Relaxed structures: Ti6MnP2

Films of Ti6MnP2 with (10-10) faces were cut to different thicknesses. Each has the bulk's composition, and bare surfaces. Indices refer to the conventional cell of the ordered crystal (P-62m). The in-plane lattice was held at the bulk's, and all atoms relaxed.

Ti6MnP2 (P-62m), relaxed in PBEsol:
{"group": "P-62m", "cell": {"a": 6.775, "c": 3.246}, "sites": [["Mn", "1a", 0, 0, 0], ["P", "2d", "1/3", "2/3", 0.5], ["Ti", "3f", 0, 0.4154, 0], ["Ti", "3g", 0, 0.7451, 0.5]]}

The (10-10) surface of Ti6MnP2 (P-62m), 5.9 Å film, spin-polarized, relaxed in r2SCAN (doubtful):
9
Lattice="6.8229 0 0 0 3.2888 0 0 0 17.8728" pbc="T T F"
Ti 1.808 0 6.713
P 6.821 1.644 7.112
Ti 4.233 1.644 7.237
Mn 3.759 0 8.936
Ti 6.219 0 8.936
Ti 1.825 1.644 8.936
Ti 4.233 1.644 10.636
P 6.821 1.644 10.76
Ti 1.808 0 11.16

The (10-10) surface of Ti6MnP2 (P-62m), 5.9 Å film, spin-polarized, relaxed in PBEsol:
9
Lattice="6.7746 0 0 0 3.246 0 0 0 17.8728" pbc="T T F"
Ti 1.809 0 6.727
P 6.77 1.623 7.108
Ti 4.198 1.623 7.282
Mn 3.722 0 8.936
Ti 6.189 0 8.936
Ti 1.795 1.623 8.936
Ti 4.198 1.623 10.59
P 6.77 1.623 10.765
Ti 1.809 0 11.146

The (10-10) surface of Ti6MnP2 (P-62m), 11.7 Å film, spin-polarized, relaxed in r2SCAN (doubtful):
18
Lattice="6.8229 0 0 0 3.2888 0 0 0 23.7394" pbc="T T F"
Ti 1.839 0 6.713
P 0.041 1.644 7.184
Ti 4.419 1.644 7.256
Mn 3.371 0 8.55
Ti 1.721 1.644 9.036
Ti 6.234 0 9.053
Ti 4.279 1.644 10.321
P 6.816 1.644 10.963
Ti 1.983 0 11.376
Ti 5.395 0 12.364
P 3.404 1.644 12.777
Ti 0.867 1.644 13.419
Ti 2.823 0 14.687
Ti 5.132 1.644 14.704
Mn 6.783 0 15.189
Ti 1.007 1.644 16.484
P 3.452 1.644 16.556
Ti 5.25 0 17.027

The (10-10) surface of Ti6MnP2 (P-62m), 11.7 Å film, spin-polarized, relaxed in PBEsol:
18
Lattice="6.7746 0 0 0 3.246 0 0 0 23.7394" pbc="T T F"
Ti 1.812 0 6.774
P 0.012 1.623 7.212
Ti 4.36 1.623 7.292
Mn 3.37 0 8.615
Ti 1.702 1.623 9.031
Ti 6.199 0 9.074
Ti 4.265 1.623 10.342
P 0.006 1.623 10.969
Ti 1.984 0 11.379
Ti 5.372 0 12.36
P 3.393 1.623 12.77
Ti 0.877 1.623 13.397
Ti 2.812 0 14.665
Ti 5.09 1.623 14.708
Mn 6.758 0 15.125
Ti 0.973 1.623 16.448
P 3.4 1.623 16.528
Ti 5.199 0 16.965

The (10-10) surface of Ti6MnP2 (P-62m), 17.6 Å film, spin-polarized, relaxed in r2SCAN (doubtful):
27
Lattice="6.8229 0 0 0 3.2888 0 0 0 29.606" pbc="T T F"
Ti 1.841 0 6.681
P 0.049 1.644 7.157
Ti 4.422 1.644 7.233
Mn 3.378 0 8.525
Ti 6.229 0 9.02
Ti 1.731 1.644 9.011
Ti 4.264 1.644 10.316
P 6.805 1.644 10.914
Ti 2.006 0 11.354
Ti 5.383 0 12.344
P 3.417 1.644 12.81
Ti 0.875 1.644 13.314
Ti 2.834 0 14.803
Mn 6.814 0 14.803
Ti 5.072 1.644 14.803
Ti 0.875 1.644 16.292
P 3.417 1.644 16.796
Ti 5.383 0 17.262
Ti 2.006 0 18.252
P 6.805 1.644 18.692
Ti 4.264 1.644 19.29
Ti 6.229 0 20.586
Ti 1.731 1.644 20.595
Mn 3.378 0 21.081
P 0.049 1.644 22.449
Ti 4.422 1.644 22.373
Ti 1.841 0 22.925

The (10-10) surface of Ti6MnP2 (P-62m), 17.6 Å film, spin-polarized, relaxed in PBEsol:
27
Lattice="6.7746 0 0 0 3.246 0 0 0 29.606" pbc="T T F"
Ti 1.811 0 6.766
P 0.016 1.623 7.209
Ti 4.359 1.623 7.3
Mn 3.368 0 8.61
Ti 1.71 1.623 9.03
Ti 6.187 0 9.065
Ti 4.246 1.623 10.36
P 6.765 1.623 10.944
Ti 1.998 0 11.384
Ti 5.36 0 12.368
P 3.401 1.623 12.826
Ti 0.883 1.623 13.323
Ti 2.827 0 14.803
Mn 6.763 0 14.803
Ti 5.046 1.623 14.803
Ti 0.883 1.623 16.283
P 3.401 1.623 16.78
Ti 5.36 0 17.238
Ti 1.998 0 18.222
P 6.765 1.623 18.662
Ti 4.246 1.623 19.246
Ti 6.187 0 20.541
Ti 1.71 1.623 20.576
Mn 3.368 0 20.996
Ti 4.359 1.623 22.306
P 0.016 1.623 22.397
Ti 1.811 0 22.84
